Relaxed structures from a DFT study of Mg on Si's site next to interstitial H in SiO2 (P3221)

They can include metastable forms, forms that only their symmetry keeps from distorting, and reference structures, such as a clean host or a free molecule. Many lattices were held, and may come from another functional. Learned potentials proposed many of the starting structures, and made any amorphous part.

A supercell with the defect (1 H, 1 Mg, 48 O and 23 Si atoms, charge -1), relaxed in r2SCAN:
73
Lattice="0 -8.5203 -5.416 0 8.5203 -5.416 9.8384 0 -5.416" pbc="T T T"
Si 8.757 1.953 -14.399
O 8.255 0.578 -13.721
O 6.319 -1.129 -13.302
O 8.824 3.081 -13.239
Si 9.668 -4.239 -12.643
Si 7.235 0.006 -12.61
Si 9.76 4.241 -12.626
O 8.734 -3.075 -12.024
O 6.275 1.151 -12.011
O 8.823 5.381 -11.973
O 5.677 3.64 -11.483
O 8.115 -0.608 -11.406
O 3.075 -0.376 -11.272
Si 8.776 6.551 -10.863
Si 8.65 -2.003 -10.805
Si 3.68 -1.833 -10.821
Si 6.165 2.249 -10.822
O 2.787 2.38 -10.394
O 5.181 -1.645 -10.187
O 7.638 2.509 -10.201
O 7.752 -6.123 -10.139
O 7.628 -2.525 -9.676
O 5.175 1.736 -9.664
O 7.761 6.108 -9.689
O 2.813 -2.422 -9.555
O 0.373 1.726 -9.645
Si 6.165 -2.223 -9.051
Si 3.648 1.905 -9.081
Si 8.669 2.027 -9.056
Si 6.3 6.284 -9.052
Si 1.33 -2.256 -8.981
O 3.147 0.438 -8.542
O 0.78 -3.664 -8.399
O 5.645 -3.592 -8.375
O 8.158 0.652 -8.401
O 5.937 4.814 -8.416
O 3.824 -5.415 -7.88
O 6.315 -1.132 -7.858
O 3.469 2.909 -7.905
O 8.689 3.184 -7.908
H 6.673 4.391 -7.938
O 1.305 -1.211 -7.744
Si 2.311 -0.038 -7.251
Si 4.735 -4.262 -7.228
Si 7.246 0.02 -7.221
Mg 4.469 4.225 -7.099
O 1.205 -7.315 -6.718
O 3.594 5.791 -6.678
O 3.777 -3.149 -6.56
O 1.382 1.095 -6.57
O 6.327 1.118 -6.513
O 3.313 -0.61 -6.104
O 8.259 -0.61 -6.123
O 0.871 3.642 -6.055
O 0.706 -4.865 -6.03
O 5.81 3.666 -5.913
Si 1.273 -6.279 -5.474
Si 3.755 -2.004 -5.425
Si 1.353 2.237 -5.431
Si 6.258 2.28 -5.358
O 5.22 -1.853 -4.757
O 2.805 2.423 -4.768
O 0.376 6.787 -4.767
O 0.26 -1.764 -4.731
O 2.734 -2.441 -4.267
O 0.292 1.803 -4.279
O 5.277 1.674 -4.184
Si 1.299 -2.239 -3.578
Si 3.807 1.944 -3.591
O 0.801 -3.648 -2.983
O 3.246 0.589 -2.914
O 1.337 -1.124 -2.415
Si 2.245 0.043 -1.76

A supercell with the defect (1 H, 1 Mg, 48 O and 23 Si atoms, charge -1), relaxed in HSE06:
73
Lattice="0 -8.5203 -5.416 0 8.5203 -5.416 9.8384 0 -5.416" pbc="T T T"
Si 8.755 1.955 -14.397
O 8.264 0.586 -13.709
O 6.326 -1.115 -13.313
O 8.839 3.084 -13.245
Si 9.674 -4.24 -12.642
Si 7.242 0.006 -12.61
Si 9.77 4.238 -12.625
O 8.742 -3.085 -12.013
O 6.287 1.145 -12.003
O 8.833 5.367 -11.961
O 5.681 3.63 -11.495
O 8.116 -0.622 -11.414
O 3.074 -0.384 -11.275
Si 8.774 6.544 -10.866
Si 8.646 -2.011 -10.804
Si 3.677 -1.834 -10.816
Si 6.163 2.246 -10.824
O 2.775 2.37 -10.393
O 5.17 -1.644 -10.175
O 7.626 2.513 -10.192
O 7.737 -6.125 -10.121
O 7.615 -2.529 -9.686
O 0.359 1.721 -9.658
O 5.164 1.737 -9.677
O 7.743 6.115 -9.707
O 2.802 -2.419 -9.559
Si 3.645 1.91 -9.087
Si 8.665 2.036 -9.057
Si 6.293 6.295 -9.054
Si 1.326 -2.251 -8.978
Si 6.163 -2.218 -9.05
O 3.152 0.45 -8.533
O 0.786 -3.654 -8.386
O 5.647 -3.581 -8.367
O 8.159 0.667 -8.394
O 5.941 4.832 -8.405
O 3.831 -5.406 -7.89
O 6.328 -1.125 -7.867
O 3.476 2.924 -7.925
O 8.697 3.194 -7.918
H 6.676 4.415 -7.927
O 1.309 -1.201 -7.752
Si 2.317 -0.038 -7.252
Si 4.741 -4.262 -7.23
Si 7.257 0.018 -7.223
Mg 4.47 4.224 -7.097
O 1.207 -7.326 -6.717
O 3.602 5.786 -6.667
O 3.785 -3.159 -6.552
O 1.393 1.088 -6.56
O 6.339 1.1 -6.497
O 3.315 -0.624 -6.114
O 8.274 -0.624 -6.142
O 0.883 3.632 -6.063
O 0.708 -4.879 -6.037
O 5.815 3.646 -5.928
Si 1.267 -6.289 -5.478
Si 3.75 -2.01 -5.427
Si 1.351 2.232 -5.429
Si 6.255 2.269 -5.357
O 2.793 2.421 -4.755
O 0.362 6.781 -4.756
O 5.203 -1.85 -4.746
O 0.246 -1.765 -4.718
O 2.719 -2.444 -4.281
O 0.277 1.806 -4.291
O 5.264 1.674 -4.193
Si 1.295 -2.236 -3.58
Si 3.805 1.949 -3.59
O 0.805 -3.638 -2.975
O 3.253 0.6 -2.901
O 1.352 -1.12 -2.425
Si 2.251 0.042 -1.76

A supercell with the defect (1 H, 1 Mg, 48 O and 23 Si atoms, charge -1), relaxed in PBEsol:
73
Lattice="0 -8.5203 -5.416 0 8.5203 -5.416 9.8384 0 -5.416" pbc="T T T"
O 8.229 0.579 -13.767
O 6.305 -1.138 -13.276
O 8.802 3.082 -13.251
Si 9.67 -4.249 -12.641
Si 7.233 0.014 -12.618
Si 9.741 4.246 -12.631
O 8.721 -3.074 -12.04
O 6.266 1.162 -12.015
O 8.793 5.391 -11.983
O 5.684 3.657 -11.463
O 8.142 -0.581 -11.414
O 3.099 -0.341 -11.278
Si 8.666 -1.993 -10.818
Si 3.67 -1.819 -10.82
Si 6.173 2.254 -10.806
Si 8.764 6.546 -10.845
O 2.815 2.389 -10.396
O 7.782 -6.08 -10.197
O 5.195 -1.652 -10.216
O 7.661 2.51 -10.2
O 7.649 -2.52 -9.674
O 0.389 1.714 -9.654
O 5.191 1.727 -9.634
O 7.779 6.073 -9.648
O 2.827 -2.411 -9.531
Si 6.169 -2.233 -9.061
Si 3.646 1.871 -9.071
Si 8.757 -6.559 -9.014
Si 1.326 -2.263 -8.975
Si 8.684 2.002 -9.045
Si 6.302 6.248 -9.016
O 3.146 0.38 -8.567
O 0.776 -3.691 -8.423
O 5.656 -3.626 -8.406
O 8.168 0.602 -8.421
O 5.898 4.799 -8.365
O 3.809 -5.42 -7.863
O 3.416 2.835 -7.858
O 8.711 3.127 -7.865
O 6.29 -1.153 -7.844
O 1.284 -1.236 -7.712
H 6.453 4.447 -7.602
Si 4.743 -4.263 -7.229
Si 2.309 -0.055 -7.248
Si 7.238 0.006 -7.225
Mg 4.364 4.212 -7.098
O 1.227 -7.281 -6.753
O 3.522 5.794 -6.676
O 3.78 -3.132 -6.583
O 1.369 1.091 -6.586
O 6.313 1.134 -6.552
O 3.321 -0.595 -6.08
O 8.233 -0.601 -6.089
O 0.732 -4.829 -6.007
O 0.851 3.651 -6.047
O 5.867 3.717 -6.033
Si 1.293 -6.264 -5.482
Si 3.776 -2.004 -5.419
Si 1.351 2.237 -5.44
Si 6.283 2.324 -5.42
O 5.254 -1.867 -4.762
O 0.291 -1.757 -4.756
O 2.817 2.463 -4.796
O 0.384 6.796 -4.776
O 0.315 1.774 -4.27
O 2.765 -2.466 -4.248
O 5.299 1.759 -4.221
Si 1.313 -2.237 -3.582
Si 3.817 1.968 -3.613
O 0.802 -3.65 -2.988
O 3.277 0.583 -2.957
O 1.337 -1.106 -2.423
Si 2.268 0.062 -1.783

A supercell with the defect (1 H, 1 Mg, 48 O and 23 Si atoms, charge -1), relaxed in RPBE:
73
Lattice="0 -8.5203 -5.416 0 8.5203 -5.416 9.8384 0 -5.416" pbc="T T T"
Si 8.759 1.939 -14.403
O 8.242 0.541 -13.749
O 6.278 -1.153 -13.266
O 8.773 3.065 -13.218
Si 9.663 -4.238 -12.642
Si 7.214 0.005 -12.606
Si 9.724 4.244 -12.628
O 8.715 -3.053 -12.048
O 6.239 1.167 -12.026
O 8.769 5.405 -12.001
O 5.677 3.678 -11.454
O 8.112 -0.571 -11.377
O 3.091 -0.345 -11.264
Si 8.772 6.567 -10.86
Si 8.666 -1.988 -10.804
Si 3.693 -1.828 -10.836
Si 6.173 2.265 -10.813
O 2.823 2.408 -10.405
O 7.791 -6.121 -10.187
O 5.22 -1.64 -10.223
O 7.678 2.525 -10.231
O 7.673 -2.539 -9.642
O 0.408 1.714 -9.612
O 5.212 1.743 -9.615
O 7.796 6.095 -9.645
O 2.846 -2.448 -9.549
Si 6.178 -2.238 -9.054
Si 3.657 1.908 -9.062
Si 8.681 2.013 -9.052
Si 1.343 -2.271 -8.992
Si 6.303 6.273 -9.048
O 3.165 0.412 -8.546
O 0.786 -3.7 -8.427
O 5.653 -3.632 -8.4
O 8.157 0.614 -8.425
O 5.924 4.774 -8.445
H 6.682 4.352 -7.99
O 3.797 -5.435 -7.858
O 3.427 2.901 -7.871
O 8.661 3.167 -7.88
O 6.28 -1.151 -7.832
O 1.287 -1.228 -7.736
Si 4.725 -4.263 -7.229
Si 2.297 -0.036 -7.248
Si 7.22 0.026 -7.221
Mg 4.454 4.221 -7.08
O 1.192 -7.296 -6.729
O 3.57 5.81 -6.715
O 3.747 -3.13 -6.589
O 1.338 1.107 -6.59
O 6.281 1.158 -6.561
O 3.297 -0.578 -6.063
O 8.233 -0.567 -6.08
O 0.714 -4.83 -6.001
O 0.848 3.677 -6.029
O 5.804 3.714 -5.861
Si 1.288 -6.264 -5.464
Si 3.759 -1.997 -5.421
Si 1.357 2.252 -5.434
Si 6.261 2.298 -5.36
O 5.255 -1.833 -4.79
O 0.306 -1.74 -4.767
O 2.841 2.454 -4.808
O 0.406 6.797 -4.802
O 2.774 -2.476 -4.227
O 5.31 1.65 -4.162
O 0.333 1.788 -4.241
Si 1.307 -2.25 -3.576
Si 3.814 1.935 -3.602
O 0.78 -3.677 -3.011
O 3.233 0.556 -2.957
O 1.298 -1.135 -2.392
Si 2.237 0.043 -1.764
